Relaxed structures: I4/mmm TiAl3(112) on 4H SiC(11-20)

2 cells of TiAl3(112) on 1 of SiC(11-20), with [1-10] along [1-100]; the film is strained by −0.5% and −1.3% in the plane and +0.2% along its normal. The learned potential PET-MAD placed the film on the substrate, for up to three pairs of terminations. DFT then relaxed up to 6 Å on each side of the interface, with the rest of the substrate held and the rest of the film rigid, and the same atoms of each slab alone.

The strained slab of I4/mmm TiAl3(112) alone (36 Al and 12 Ti atoms), relaxed in r2SCAN+rVV10:
48
Lattice="5.3243 0 0 0 10.0628 0 0 0 25.6" pbc="T T F"
Al 2.663 1.834 6.951
Al 2.663 6.865 6.951
Al 1.289 4.243 7.063
Al 4.036 4.244 7.063
Al 1.289 9.275 7.063
Al 4.036 9.275 7.063
Ti 0.001 1.686 7.163
Ti 0.001 6.718 7.163
Ti 2.663 0.29 9.317
Ti 2.663 5.322 9.317
Al 0.001 0.257 9.397
Al 1.332 2.795 9.357
Al 3.992 2.795 9.357
Al 0.001 5.288 9.397
Al 1.332 7.827 9.357
Al 3.992 7.827 9.357
Al 1.333 1.369 11.659
Al 3.997 1.367 11.658
Ti 0 3.883 11.657
Al 2.659 3.885 11.656
Al 1.333 6.4 11.659
Al 3.997 6.399 11.658
Ti 0 8.914 11.657
Al 2.659 8.916 11.656
Ti 2.662 2.449 13.944
Al 5.321 2.451 13.943
Al 1.335 4.965 13.945
Al 3.995 4.966 13.946
Ti 2.662 7.481 13.944
Al 5.321 7.483 13.943
Al 1.335 9.996 13.945
Al 3.995 9.998 13.946
Al 2.664 1.031 16.193
Al 1.333 3.524 16.229
Al 3.995 3.523 16.231
Al 2.664 6.063 16.193
Al 1.333 8.555 16.229
Al 3.995 8.555 16.231
Ti 0.003 0.999 16.255
Ti 0.003 6.031 16.255
Ti 2.664 4.625 18.448
Ti 2.664 9.656 18.448
Al 1.367 2.046 18.51
Al 3.963 2.044 18.513
Al 1.367 7.078 18.51
Al 3.963 7.075 18.513
Al 0.004 4.442 18.559
Al 0.004 9.474 18.559
